Relaxed structures from a DFT study of interstitial C in ZrO2 (P21/c)

They can include metastable forms and reference structures, such as a clean host or a free molecule. Learned potentials proposed many of the starting structures, and made any amorphous part.

A periodic cell (CO96Zr48, charge +4), relaxed in HSE06:
145
Lattice="-4.2653 -10.3944 -5.2491 4.2653 -10.3944 5.2491 -11.1837 5.1972 5.2491" pbc="T T T"
Zr -3.378 -10.177 -3.737
O -4.931 -9.065 -2.742
O -4.479 -11.726 -2.496
O -4.489 -6.543 -2.508
O -2.573 -9.477 -1.884
O -2.584 -14.612 -1.774
O -7.739 -9.466 -1.842
O -2.608 -4.308 -1.837
Zr -6.074 -10.608 -1.533
Zr -5.914 -5.458 -1.516
Zr -3.832 -13.152 -1.167
Zr -3.78 -8.062 -1.099
Zr -8.965 -8.014 -1.086
O -7.218 -12.112 -0.772
O -12.436 -6.864 -0.755
O -2.124 -6.912 -0.755
O -7.303 -6.732 -0.772
O -2.15 -17.227 -0.734
O -2.083 -12.022 -0.613
O -0.167 -14.279 -0.187
O -5.374 -3.94 -0.172
O -0.252 -19.493 -0.117
O -5.259 -14.367 -0.11
O -10.513 -9.124 -0.132
O -5.403 -9.125 -0.115
O -0.208 -9.117 -0.106
O -10.569 -3.909 -0.076
O -0.235 -3.927 -0.11
O -10.084 -6.451 0.104
O -4.903 -6.48 0.096
O -4.884 -11.687 0.154
O -8.123 -3.631 0.629
O -3.001 -8.867 0.739
O -8.174 -8.689 0.75
O -13.357 -3.525 0.767
O -3.045 -3.506 0.754
Zr -0.929 -12.759 0.923
O -3.02 -13.896 0.957
Zr -1.354 -17.966 1.089
Zr -6.51 -12.803 1.116
Zr -11.652 -7.585 1.095
Zr -1.342 -7.605 1.106
Zr -6.52 -7.52 1.087
Zr -6.5 -2.37 1.114
Zr -1.354 -2.383 1.081
Zr -11.7 -2.405 1.151
Zr -4.412 -15.613 1.488
Zr 0.967 -15.387 1.506
Zr -9.395 -10.18 1.483
Zr -4.399 -10.127 1.498
Zr 0.961 -10.105 1.542
Zr -9.4 -4.989 1.528
Zr -4.239 -4.976 1.515
Zr 0.893 -4.979 1.54
Zr -4.241 0.217 1.544
O -7.691 -11.317 1.829
O -2.568 -6.14 1.845
O -2.602 -16.414 1.908
O -12.886 -6.152 1.895
O -7.727 -6.122 1.877
O -7.772 -1.009 1.945
O -2.548 -0.901 1.85
C -3.037 -13.314 2.099
O -2.741 -12.079 2.116
O -0.617 -14.24 2.436
O -10.941 -9.067 2.472
O -0.682 -9.073 2.524
O -5.835 -9.042 2.481
O -10.969 -3.875 2.52
O -5.799 -3.868 2.491
O -0.667 -3.851 2.507
O -5.818 1.33 2.504
O -5.724 -14.3 2.558
O -5.364 -16.928 2.746
O -10.503 -11.72 2.734
O -0.273 -11.669 2.668
O -10.509 -6.524 2.712
O -5.365 -6.529 2.723
O -5.36 -1.326 2.738
O -5.394 -11.712 2.774
O -0.223 -6.528 2.765
O -10.539 -1.335 2.782
O -3.263 -14.05 3.109
O -3.452 -9.562 3.276
O -8.615 -14.657 3.387
O -8.602 -9.482 3.351
O 1.691 -9.454 3.407
O -3.462 -4.286 3.379
O -8.595 -4.232 3.362
O -8.603 0.959 3.37
Zr -6.972 -15.806 3.748
Zr -12.077 -10.613 3.7
Zr -6.979 -10.614 3.736
Zr -12.064 -5.377 3.687
Zr -6.907 -5.393 3.719
Zr -1.812 -5.439 3.698
Zr -6.938 -0.228 3.731
Zr -1.766 -10.59 3.831
Zr -12.089 -0.226 3.77
Zr -9.732 -7.993 4.049
Zr -9.851 -13.209 4.139
Zr 0.484 -13.206 4.135
Zr -4.704 -8.036 4.122
Zr 0.47 -8.017 4.144
Zr -4.678 -2.82 4.14
Zr -9.82 -2.799 4.163
Zr -9.849 2.376 4.157
Zr -4.836 -13.07 4.324
O -8.162 -12.071 4.495
O 2.141 -12.068 4.46
O -8.085 -6.887 4.455
O -3.014 -6.934 4.45
O -8.164 -1.633 4.539
O -3.103 -11.908 4.649
O -1.108 -9.168 5.14
O -6.263 -9.144 5.12
O -6.236 -3.925 5.131
O -10.78 -6.396 5.293
O -5.859 -11.67 5.425
O -0.659 -11.687 5.364
O -10.976 -11.632 5.363
O -5.769 -6.482 5.362
O -0.732 -6.539 5.363
O -10.975 -1.261 5.406
O -5.783 -1.273 5.357
O -10.973 3.94 5.366
O -3.91 -8.807 5.954
O -9.078 -8.682 6.006
O 1.204 -8.667 6.047
O -3.877 -3.553 6.006
O -9.038 -3.489 6.026
O -9.074 1.665 6.027
Zr -7.357 -7.572 6.352
Zr -2.316 -7.65 6.352
Zr -7.352 -2.361 6.357
Zr -5.153 -10.185 6.824
Zr -5.135 -4.989 6.768
O -8.598 -11.32 7.132
O -8.576 -6.103 7.101
O -3.428 -6.13 7.107
O -8.603 -0.914 7.147
O -6.712 -9.069 7.763
O -6.691 -3.867 7.755
O -6.236 -6.53 7.99
Zr -7.796 -5.413 8.97

A periodic cell (CO96Zr48, charge +2), relaxed in HSE06:
145
Lattice="-4.2653 -10.3944 -5.2491 4.2653 -10.3944 5.2491 -11.1837 5.1972 5.2491" pbc="T T T"
Zr -3.311 -10.208 -3.788
O -4.954 -9.075 -2.745
O -4.481 -11.731 -2.515
O -4.471 -6.535 -2.505
O -2.601 -14.659 -1.871
O -7.757 -9.534 -1.821
O -2.605 -9.531 -1.846
O -2.629 -4.315 -1.825
Zr -6.023 -10.616 -1.533
Zr -6.045 -5.42 -1.513
Zr -3.805 -13.181 -1.117
Zr -8.915 -8.071 -1.086
Zr -3.806 -8.047 -1.126
O -2.103 -17.285 -0.782
O -7.249 -12.118 -0.775
O -2.09 -12.085 -0.773
O -7.248 -6.915 -0.791
O -2.097 -6.932 -0.814
O -12.596 -6.51 -0.71
C -13.248 -5.388 -0.514
O -0.255 -19.525 -0.13
O -5.359 -14.311 -0.134
O -0.225 -14.326 -0.108
O -10.551 -9.121 -0.107
O -5.383 -9.131 -0.119
O -0.208 -9.126 -0.117
O -0.258 -3.98 -0.13
O -10.497 -3.947 -0.141
O -5.409 -3.932 -0.109
O -4.911 -11.653 0.108
O -10.129 -6.499 0.06
O -4.921 -6.463 0.119
O -3.018 -13.883 0.768
O -8.208 -8.69 0.809
O -3.042 -8.705 0.773
O -8.204 -3.468 0.806
O -3.078 -3.508 0.785
O -13.441 -3.294 0.916
Zr -1.349 -18.005 1.124
Zr -6.485 -12.763 1.079
Zr -1.323 -12.754 1.101
Zr -6.477 -7.581 1.098
Zr -1.345 -7.58 1.095
Zr -11.645 -2.371 1.106
Zr -6.487 -2.375 1.12
Zr -1.394 -2.388 1.123
Zr -11.607 -7.631 1.18
Zr -4.168 -15.363 1.463
Zr 0.886 -15.355 1.549
Zr -9.386 -10.19 1.541
Zr -4.239 -10.174 1.518
Zr 0.909 -10.162 1.52
Zr -9.393 -4.97 1.529
Zr -4.261 -4.988 1.529
Zr 0.897 -4.988 1.518
Zr -4.259 0.215 1.528
O -2.509 -16.475 1.824
O -7.68 -11.274 1.822
O -2.545 -11.297 1.849
O -7.697 -6.087 1.817
O -2.548 -6.1 1.838
O -2.567 -0.908 1.849
O -12.823 -6.16 1.881
O -7.706 -0.881 1.853
O -5.799 -14.277 2.481
O -0.687 -14.247 2.519
O -5.822 -9.075 2.508
O -0.661 -9.052 2.504
O -10.971 -9.046 2.526
O -10.974 -3.862 2.486
O -5.823 -3.863 2.515
O -0.673 -3.868 2.491
O -5.821 1.334 2.511
O -5.251 -16.966 2.701
O -5.36 -11.745 2.732
O -0.203 -11.714 2.742
O -10.483 -6.535 2.737
O -5.374 -6.54 2.743
O -0.202 -6.519 2.735
O -10.509 -1.33 2.743
O -10.539 -11.688 2.767
O -5.377 -1.338 2.766
O -3.518 -14.717 3.418
O -8.655 -9.536 3.449
O -3.479 -9.484 3.403
O 1.676 -9.475 3.406
O -8.644 -4.298 3.402
O -3.499 -4.299 3.433
O -8.616 1.001 3.397
Zr -6.599 -15.79 3.619
Zr -12.125 -10.588 3.735
Zr -6.921 -10.614 3.716
Zr -1.77 -10.6 3.716
Zr -12.081 -5.41 3.734
Zr -6.942 -5.41 3.701
Zr -1.779 -5.402 3.714
Zr -12.12 -0.256 3.71
Zr -6.943 -0.209 3.728
O -8.688 -14.92 3.811
Zr -4.685 -8.024 4.138
Zr 0.459 -8 4.146
Zr -9.988 2.295 4.142
Zr -4.647 -13.17 4.162
Zr 0.429 -13.214 4.154
Zr -9.928 -13.065 4.235
Zr -9.832 -8.01 4.169
Zr -9.839 -2.806 4.153
Zr -4.694 -2.816 4.162
O -8.099 -12.198 4.383
O 2.122 -12.094 4.448
O -2.976 -12.078 4.475
O -8.117 -6.911 4.453
O -3.002 -6.87 4.485
O -8.136 -1.68 4.475
O -6.262 -9.119 5.133
O -1.119 -9.114 5.127
O -6.258 -3.944 5.132
O -0.652 -6.45 5.347
O -0.662 -11.651 5.378
O -10.968 -11.648 5.37
O -5.81 -11.64 5.357
O -10.936 -6.454 5.368
O -5.797 -6.454 5.368
O -10.955 -1.276 5.367
O -5.8 -1.267 5.389
O -11.055 3.844 5.367
O -3.927 -8.687 6.025
O 1.201 -8.687 6.05
O -9.051 -3.494 6.036
O -9.067 1.722 5.97
O -9.103 -8.651 6.066
O -3.939 -3.52 6.137
Zr -7.393 -7.583 6.341
Zr -2.217 -7.592 6.317
Zr -7.365 -2.376 6.358
Zr -5.159 -5.042 6.71
Zr -5.134 -10.165 6.77
O -8.54 -11.215 7.032
O -8.539 -6.058 7.076
O -8.577 -0.886 7.084
O -3.395 -6.083 7.182
O -6.729 -9.067 7.762
O -6.543 -3.846 7.781
O -6.226 -6.541 8.007
Zr -7.852 -5.426 8.986

A periodic cell (CO96Zr48, charge +4), relaxed in DD-r2SCAN (20.6% exact exchange):
145
Lattice="-4.2734 -10.3983 -5.2344 4.2734 -10.3983 5.2344 -11.1317 5.1992 5.2344" pbc="T T T"
Zr -3.387 -10.183 -3.726
O -4.938 -9.062 -2.728
O -4.472 -11.729 -2.495
O -4.482 -6.54 -2.508
O -2.59 -9.497 -1.865
O -2.595 -14.631 -1.754
O -7.741 -9.486 -1.818
O -2.631 -4.332 -1.811
Zr -6.063 -10.605 -1.527
Zr -5.905 -5.447 -1.515
Zr -3.827 -13.15 -1.162
Zr -3.778 -8.057 -1.098
Zr -8.946 -8.009 -1.082
O -7.185 -12.137 -0.79
O -12.389 -6.886 -0.771
O -2.107 -6.932 -0.774
O -7.279 -6.741 -0.783
O -2.134 -17.25 -0.749
O -2.076 -12.03 -0.619
O -0.173 -14.286 -0.185
O -5.369 -3.937 -0.167
O -0.262 -19.5 -0.112
O -5.256 -14.366 -0.104
O -10.491 -9.126 -0.127
O -5.397 -9.127 -0.109
O -0.215 -9.12 -0.103
O -10.546 -3.91 -0.072
O -0.244 -3.928 -0.103
O -4.884 -6.477 0.09
O -10.05 -6.449 0.101
O -4.864 -11.688 0.151
O -8.103 -3.626 0.633
O -2.999 -8.856 0.747
O -8.165 -8.668 0.769
O -13.336 -3.5 0.784
O -3.051 -3.482 0.772
Zr -0.921 -12.764 0.921
O -3.017 -13.886 0.952
Zr -1.347 -17.975 1.087
Zr -6.486 -12.81 1.114
Zr -11.615 -7.592 1.091
Zr -1.335 -7.61 1.103
Zr -6.496 -7.525 1.086
Zr -6.476 -2.373 1.111
Zr -1.346 -2.387 1.08
Zr -11.664 -2.407 1.15
Zr -4.39 -15.613 1.479
Zr 0.965 -15.394 1.5
Zr -9.363 -10.187 1.479
Zr -4.382 -10.135 1.496
Zr 0.962 -10.111 1.536
Zr -9.369 -4.994 1.524
Zr -4.224 -4.98 1.51
Zr 0.894 -4.984 1.536
Zr -4.226 0.216 1.538
O -7.643 -11.294 1.803
O -2.54 -6.12 1.821
O -2.518 -0.875 1.826
O -2.576 -16.4 1.888
O -12.83 -6.134 1.872
O -7.686 -6.106 1.861
O -7.736 -0.998 1.933
C -3.027 -13.309 2.092
O -2.731 -12.076 2.11
O -0.615 -14.239 2.432
O -10.908 -9.067 2.469
O -0.68 -9.074 2.519
O -5.817 -9.045 2.482
O -10.934 -3.871 2.516
O -5.781 -3.866 2.489
O -0.665 -3.85 2.507
O -5.801 1.334 2.501
O -5.7 -14.302 2.556
O -5.332 -16.934 2.734
O -10.456 -11.724 2.72
O -0.258 -11.672 2.657
O -10.465 -6.527 2.701
O -5.333 -6.532 2.71
O -5.328 -1.326 2.725
O -5.363 -11.718 2.764
O -0.206 -6.531 2.753
O -10.496 -1.335 2.772
O -3.24 -14.048 3.1
O -3.44 -9.571 3.276
O -8.596 -14.683 3.397
O -8.587 -9.511 3.365
O 1.679 -9.48 3.418
O -3.458 -4.308 3.388
O -8.571 -4.248 3.37
O -8.581 0.944 3.377
Zr -6.938 -15.806 3.738
Zr -12.027 -10.61 3.689
Zr -6.943 -10.612 3.728
Zr -12.017 -5.37 3.677
Zr -6.873 -5.388 3.71
Zr -1.792 -5.433 3.688
Zr -6.904 -0.221 3.722
Zr -1.75 -10.589 3.819
Zr -12.042 -0.217 3.76
Zr -9.689 -7.989 4.035
Zr -9.81 -13.206 4.128
Zr 0.496 -13.202 4.123
Zr -4.677 -8.031 4.11
Zr 0.481 -8.013 4.132
Zr -4.651 -2.813 4.127
Zr -9.809 2.384 4.146
Zr -9.78 -2.791 4.152
Zr -4.808 -13.073 4.311
O 2.169 -12.095 4.428
O -2.974 -6.952 4.421
O -8.029 -6.91 4.424
O -8.105 -12.099 4.461
O -8.111 -1.649 4.514
O -3.075 -11.916 4.633
O -1.093 -9.169 5.131
O -6.235 -9.147 5.113
O -6.207 -3.925 5.122
O -0.631 -11.686 5.343
O -10.918 -11.633 5.342
O -5.726 -6.48 5.342
O -0.703 -6.533 5.341
O -10.726 -6.394 5.273
O -5.739 -1.269 5.336
O -10.915 3.945 5.347
O -5.82 -11.669 5.409
O -10.919 -1.258 5.386
O -3.888 -8.793 5.952
O -9.053 -8.653 6.012
O 1.205 -8.644 6.05
O -9.009 -3.464 6.03
O -3.861 -3.529 6.01
O -9.041 1.686 6.026
Zr -2.281 -7.653 6.334
Zr -7.312 -7.577 6.336
Zr -7.306 -2.365 6.34
Zr -5.097 -4.993 6.749
Zr -5.116 -10.192 6.806
O -8.528 -11.292 7.088
O -8.508 -6.079 7.062
O -3.375 -6.108 7.067
O -8.538 -0.893 7.111
O -6.673 -9.068 7.748
O -6.651 -3.864 7.739
O -6.182 -6.533 7.963
Zr -7.74 -5.407 8.946

A periodic cell (CO96Zr48, charge +2), relaxed in DD-r2SCAN (20.6% exact exchange):
145
Lattice="-4.2734 -10.3983 -5.2344 4.2734 -10.3983 5.2344 -11.1317 5.1992 5.2344" pbc="T T T"
Zr -3.323 -10.218 -3.772
O -4.957 -9.078 -2.733
O -4.473 -11.739 -2.513
O -4.464 -6.542 -2.505
O -2.62 -14.692 -1.842
O -7.763 -9.566 -1.794
O -2.622 -9.556 -1.82
O -2.648 -4.345 -1.801
Zr -6.013 -10.617 -1.528
Zr -6.034 -5.419 -1.509
Zr -3.8 -13.182 -1.114
Zr -8.897 -8.071 -1.086
Zr -3.803 -8.044 -1.123
O -2.082 -17.32 -0.803
O -7.217 -12.147 -0.793
O -2.071 -12.117 -0.789
O -2.077 -6.961 -0.833
O -7.213 -6.946 -0.812
O -12.564 -6.516 -0.713
C -13.213 -5.392 -0.517
O -0.259 -19.536 -0.124
O -5.352 -14.321 -0.129
O -0.234 -14.335 -0.102
O -10.532 -9.126 -0.104
O -5.377 -9.139 -0.113
O -0.216 -9.132 -0.111
O -10.479 -3.954 -0.134
O -0.267 -3.983 -0.123
O -5.404 -3.939 -0.104
O -4.892 -11.657 0.103
O -10.095 -6.502 0.054
O -4.9 -6.467 0.111
O -3.028 -13.862 0.79
O -8.203 -8.669 0.827
O -3.05 -8.684 0.792
O -3.088 -3.486 0.802
O -8.199 -3.448 0.823
O -13.409 -3.289 0.925
Zr -1.34 -18.018 1.119
Zr -6.462 -12.774 1.076
Zr -1.314 -12.766 1.098
Zr -6.455 -7.592 1.094
Zr -1.337 -7.59 1.091
Zr -11.608 -2.382 1.101
Zr -6.465 -2.384 1.116
Zr -1.387 -2.396 1.119
Zr -11.572 -7.636 1.177
Zr -4.152 -15.376 1.455
Zr 0.888 -15.37 1.542
Zr -9.357 -10.199 1.535
Zr -4.225 -10.184 1.514
Zr 0.91 -10.174 1.515
Zr -9.363 -4.979 1.524
Zr -4.246 -4.998 1.523
Zr 0.898 -4.998 1.514
Zr -4.243 0.207 1.522
O -2.476 -16.456 1.794
O -7.636 -11.256 1.796
O -2.513 -11.277 1.821
O -7.651 -6.066 1.789
O -2.518 -6.079 1.81
O -7.662 -0.862 1.827
O -2.536 -0.885 1.821
O -12.769 -6.147 1.869
O -5.778 -14.278 2.476
O -0.684 -14.253 2.517
O -5.806 -9.077 2.507
O -0.658 -9.055 2.502
O -10.938 -9.05 2.524
O -10.942 -3.864 2.485
O -5.806 -3.864 2.514
O -0.668 -3.868 2.489
O -5.802 1.336 2.507
O -5.222 -16.976 2.686
O -5.329 -11.752 2.719
O -0.186 -11.723 2.727
O -10.435 -6.541 2.723
O -5.343 -6.546 2.729
O -0.186 -6.527 2.721
O -10.462 -1.333 2.729
O -5.345 -1.342 2.749
O -10.491 -11.7 2.751
O -3.518 -14.754 3.432
O -3.475 -9.514 3.414
O 1.664 -9.508 3.418
O -8.624 -4.325 3.413
O -3.494 -4.326 3.441
O -8.59 0.986 3.401
O -8.637 -9.566 3.46
Zr -6.566 -15.794 3.609
Zr -12.073 -10.59 3.724
Zr -6.89 -10.616 3.706
Zr -1.751 -10.601 3.705
Zr -12.032 -5.409 3.725
Zr -6.907 -5.41 3.692
Zr -1.761 -5.401 3.703
Zr -12.071 -0.253 3.698
Zr -6.908 -0.206 3.716
O -8.653 -14.932 3.79
Zr -4.622 -13.173 4.149
Zr 0.441 -13.217 4.141
Zr -4.66 -8.024 4.126
Zr 0.471 -8 4.133
Zr -9.798 -2.804 4.14
Zr -4.668 -2.814 4.148
Zr -9.947 2.3 4.133
Zr -9.88 -13.074 4.216
Zr -9.791 -8.01 4.156
O -8.045 -12.228 4.35
O -2.933 -12.113 4.438
O 2.151 -12.129 4.41
O -8.061 -6.941 4.419
O -8.082 -1.703 4.442
O -2.962 -6.896 4.452
O -6.234 -9.128 5.124
O -1.103 -9.123 5.116
O -6.229 -3.948 5.124
O -10.91 -11.652 5.348
O -5.768 -11.647 5.335
O -10.877 -6.456 5.346
O -5.755 -6.457 5.346
O -0.624 -6.452 5.326
O -10.897 -1.275 5.345
O -0.634 -11.656 5.355
O -5.756 -1.266 5.367
O -11.001 3.846 5.35
O -3.91 -8.672 6.023
O -9.022 -3.472 6.04
O -9.032 1.737 5.969
O 1.202 -8.667 6.055
O -9.073 -8.632 6.07
O -3.919 -3.505 6.136
Zr -7.347 -7.592 6.324
Zr -2.187 -7.603 6.298
Zr -7.32 -2.384 6.341
Zr -5.097 -10.176 6.749
Zr -5.119 -5.048 6.693
O -8.474 -11.203 6.991
O -8.469 -6.035 7.033
O -8.509 -0.866 7.044
O -3.35 -6.076 7.149
O -6.688 -9.07 7.746
O -6.509 -3.853 7.766
O -6.171 -6.546 7.981
Zr -7.795 -5.424 8.96

A periodic cell (CO96Zr48, charge +4), relaxed in r2SCAN:
145
Lattice="-4.2817 -10.4501 -5.2588 4.2817 -10.4501 5.2588 -11.1779 5.2251 5.2588" pbc="T T T"
Zr -3.397 -10.229 -3.746
O -4.956 -9.107 -2.743
O -4.48 -11.789 -2.507
O -4.49 -6.575 -2.518
O -2.599 -9.55 -1.867
O -2.603 -14.707 -1.759
O -7.766 -9.537 -1.82
O -2.637 -4.357 -1.814
Zr -6.08 -10.663 -1.531
Zr -5.921 -5.478 -1.522
Zr -3.843 -13.221 -1.168
Zr -8.978 -8.054 -1.089
Zr -3.792 -8.103 -1.104
O -2.139 -17.342 -0.76
O -7.209 -12.202 -0.799
O -2.113 -6.971 -0.783
O -12.429 -6.927 -0.783
O -7.303 -6.777 -0.791
O -2.081 -12.095 -0.631
O -0.177 -14.359 -0.187
O -5.391 -3.958 -0.169
O -0.266 -19.599 -0.113
O -5.28 -14.439 -0.106
O -10.531 -9.172 -0.128
O -5.42 -9.172 -0.111
O -0.22 -9.167 -0.105
O -10.588 -3.932 -0.073
O -0.248 -3.949 -0.105
O -10.082 -6.48 0.103
O -4.896 -6.509 0.092
O -4.88 -11.744 0.151
O -8.133 -3.64 0.643
O -3.011 -8.897 0.756
O -8.195 -8.708 0.777
O -13.387 -3.51 0.796
O -3.064 -3.496 0.781
Zr -0.925 -12.826 0.925
O -3.031 -13.956 0.952
Zr -1.351 -18.06 1.094
Zr -6.509 -12.869 1.121
Zr -11.655 -7.624 1.098
Zr -6.518 -7.556 1.092
Zr -1.339 -7.643 1.11
Zr -6.498 -2.378 1.118
Zr -1.35 -2.394 1.087
Zr -11.705 -2.415 1.157
Zr -4.41 -15.689 1.486
Zr 0.965 -15.465 1.505
Zr -9.4 -10.233 1.484
Zr -4.401 -10.182 1.503
Zr 0.961 -10.158 1.543
Zr -9.407 -5.014 1.529
Zr -4.243 -4.999 1.514
Zr 0.892 -5.003 1.541
Zr -4.244 0.222 1.544
O -7.672 -11.346 1.805
O -2.551 -6.147 1.824
O -2.529 -0.876 1.829
O -2.587 -16.481 1.891
O -12.875 -6.156 1.871
O -7.713 -6.13 1.863
O -7.765 -0.998 1.938
C -3.04 -13.373 2.101
O -2.743 -12.13 2.117
O -0.62 -14.31 2.443
O -10.954 -9.111 2.479
O -5.845 -9.088 2.491
O -0.69 -9.119 2.529
O -10.979 -3.89 2.527
O -5.808 -3.884 2.5
O -0.675 -3.868 2.517
O -5.827 1.343 2.512
O -5.728 -14.371 2.568
O -5.352 -17.019 2.749
O -10.493 -11.783 2.735
O -0.259 -11.732 2.672
O -10.502 -6.56 2.715
O -5.351 -6.566 2.725
O -5.347 -1.333 2.74
O -5.383 -11.776 2.777
O -0.207 -6.565 2.766
O -10.532 -1.343 2.786
O -3.253 -14.116 3.117
O -3.458 -9.618 3.297
O -8.634 -14.762 3.422
O -8.623 -9.563 3.386
O 1.68 -9.533 3.439
O -8.608 -4.275 3.394
O -3.476 -4.333 3.41
O -8.619 0.942 3.401
Zr -12.075 -10.667 3.708
Zr -6.97 -10.67 3.747
Zr -1.803 -5.466 3.707
Zr -12.062 -5.402 3.696
Zr -6.899 -5.42 3.729
Zr -6.931 -0.228 3.742
Zr -6.966 -15.888 3.757
Zr -1.759 -10.647 3.836
Zr -12.087 -0.223 3.78
Zr -9.853 -13.276 4.146
Zr 0.49 -13.273 4.139
Zr -4.7 -8.076 4.127
Zr 0.475 -8.059 4.149
Zr -9.732 -8.034 4.053
Zr -4.676 -2.832 4.145
Zr -9.822 -2.811 4.17
Zr -9.851 2.392 4.163
Zr -4.834 -13.141 4.33
O 2.172 -12.159 4.443
O -2.989 -6.99 4.437
O -8.062 -6.949 4.438
O -8.138 -12.165 4.475
O -8.144 -1.663 4.529
O -3.093 -11.974 4.653
O -6.266 -9.194 5.135
O -6.24 -3.945 5.145
O -1.107 -9.216 5.154
O -10.766 -6.424 5.299
O -10.961 -11.69 5.369
O -5.844 -11.727 5.436
O -0.636 -11.745 5.371
O -0.709 -6.567 5.366
O -5.75 -6.511 5.368
O -10.961 -1.263 5.413
O -5.763 -1.274 5.363
O -10.957 3.966 5.372
O -3.912 -8.83 5.988
O -9.093 -8.692 6.045
O -3.885 -3.541 6.045
O 1.201 -8.685 6.082
O -9.051 -3.476 6.066
O -9.082 1.7 6.06
Zr -2.296 -7.686 6.365
Zr -7.344 -7.61 6.366
Zr -7.338 -2.371 6.372
Zr -5.145 -10.238 6.836
Zr -5.127 -5.014 6.779
O -8.564 -11.343 7.115
O -8.546 -6.105 7.089
O -3.395 -6.133 7.094
O -8.577 -0.892 7.138
O -6.71 -9.112 7.782
O -6.689 -3.882 7.774
O -6.21 -6.566 8.001
Zr -7.776 -5.439 8.989

A periodic cell (CO96Zr48, charge +2), relaxed in r2SCAN:
145
Lattice="-4.2817 -10.4501 -5.2588 4.2817 -10.4501 5.2588 -11.1779 5.2251 5.2588" pbc="T T T"
Zr -3.327 -10.266 -3.792
O -4.975 -9.124 -2.747
O -4.482 -11.798 -2.523
O -4.473 -6.576 -2.516
O -2.628 -14.769 -1.845
O -7.788 -9.617 -1.798
O -2.628 -9.605 -1.824
O -2.655 -4.369 -1.806
Zr -6.03 -10.674 -1.533
Zr -6.051 -5.451 -1.515
Zr -3.815 -13.252 -1.12
Zr -8.928 -8.115 -1.093
Zr -3.816 -8.089 -1.131
O -2.088 -17.411 -0.812
O -7.242 -12.209 -0.801
O -2.078 -12.18 -0.795
O -7.237 -6.983 -0.82
O -2.084 -6.998 -0.841
O -12.605 -6.552 -0.717
C -13.26 -5.419 -0.514
O -0.263 -19.635 -0.127
O -5.375 -14.393 -0.131
O -0.237 -14.407 -0.104
O -10.572 -9.172 -0.106
O -5.399 -9.185 -0.115
O -0.22 -9.177 -0.112
O -10.519 -3.974 -0.135
O -5.427 -3.96 -0.106
O -0.271 -4.003 -0.126
O -4.907 -11.715 0.105
O -10.125 -6.534 0.057
O -4.914 -6.498 0.113
O -3.041 -13.927 0.8
O -8.232 -8.71 0.834
O -3.062 -8.724 0.8
O -8.229 -3.462 0.832
O -3.1 -3.501 0.809
O -13.458 -3.303 0.934
Zr -1.344 -18.105 1.126
Zr -6.487 -12.834 1.083
Zr -1.318 -12.825 1.106
Zr -6.477 -7.625 1.101
Zr -1.342 -7.623 1.099
Zr -11.649 -2.391 1.109
Zr -6.488 -2.391 1.123
Zr -1.392 -2.404 1.127
Zr -11.611 -7.671 1.182
Zr -4.17 -15.447 1.461
Zr 0.888 -15.442 1.547
Zr -9.394 -10.245 1.539
Zr -4.244 -10.23 1.519
Zr 0.909 -10.219 1.52
Zr -9.4 -5 1.529
Zr -4.265 -5.018 1.528
Zr 0.898 -5.017 1.518
Zr -4.263 0.213 1.527
O -2.487 -16.536 1.797
O -7.667 -11.311 1.801
O -2.524 -11.33 1.825
O -7.68 -6.094 1.794
O -2.529 -6.106 1.814
O -7.691 -0.863 1.83
O -2.548 -0.887 1.826
O -12.818 -6.179 1.878
O -5.805 -14.349 2.488
O -0.693 -14.324 2.528
O -10.984 -9.095 2.536
O -5.833 -9.122 2.517
O -0.668 -9.099 2.512
O -10.987 -3.883 2.496
O -5.833 -3.883 2.524
O -0.677 -3.886 2.499
O -5.829 1.343 2.517
O -5.241 -17.063 2.7
O -5.349 -11.811 2.732
O -0.187 -11.782 2.742
O -10.471 -6.574 2.738
O -5.362 -6.58 2.742
O -0.187 -6.56 2.735
O -10.499 -1.341 2.743
O -10.529 -11.757 2.764
O -5.364 -1.35 2.763
O -3.492 -9.565 3.434
O 1.663 -9.558 3.439
O -8.659 -4.349 3.433
O -8.624 0.989 3.422
O -3.534 -14.831 3.452
O -8.671 -9.616 3.48
O -3.511 -4.35 3.46
Zr -6.592 -15.876 3.626
Zr -6.917 -10.673 3.726
Zr -1.76 -10.659 3.724
Zr -12.12 -10.647 3.744
Zr -12.077 -5.442 3.746
Zr -6.935 -5.441 3.712
Zr -1.77 -5.432 3.722
Zr -12.117 -0.259 3.717
Zr -6.936 -0.212 3.735
O -8.692 -15.005 3.809
Zr -4.684 -8.069 4.143
Zr 0.436 -13.287 4.158
Zr -4.646 -13.243 4.166
Zr -9.924 -13.139 4.234
Zr -9.832 -8.055 4.174
Zr 0.465 -8.043 4.15
Zr -9.84 -2.823 4.157
Zr -4.692 -2.833 4.165
Zr -9.989 2.308 4.15
O -8.08 -12.292 4.367
O 2.153 -12.192 4.426
O -8.095 -6.978 4.436
O -2.949 -12.176 4.454
O -2.977 -6.935 4.467
O -8.117 -1.714 4.458
O -6.266 -9.173 5.146
O -1.117 -9.169 5.139
O -6.262 -3.968 5.145
O -10.952 -11.709 5.374
O -5.792 -11.704 5.361
O -0.64 -11.714 5.381
O -10.92 -6.487 5.373
O -5.778 -6.488 5.371
O -0.63 -6.483 5.352
O -10.939 -1.28 5.371
O -5.781 -1.271 5.393
O -11.044 3.866 5.376
O -9.072 1.748 6.002
O -9.113 -8.672 6.103
O -3.932 -8.712 6.056
O 1.198 -8.707 6.088
O -9.061 -3.486 6.073
O -3.94 -3.521 6.166
Zr -2.202 -7.636 6.33
Zr -7.38 -7.624 6.355
Zr -7.352 -2.391 6.372
Zr -5.148 -5.068 6.724
Zr -5.126 -10.222 6.779
O -8.514 -11.257 7.02
O -8.509 -6.062 7.062
O -8.548 -0.867 7.072
O -3.372 -6.104 7.178
O -6.726 -9.115 7.78
O -6.545 -3.869 7.8
O -6.202 -6.58 8.017
Zr -7.833 -5.456 9.004
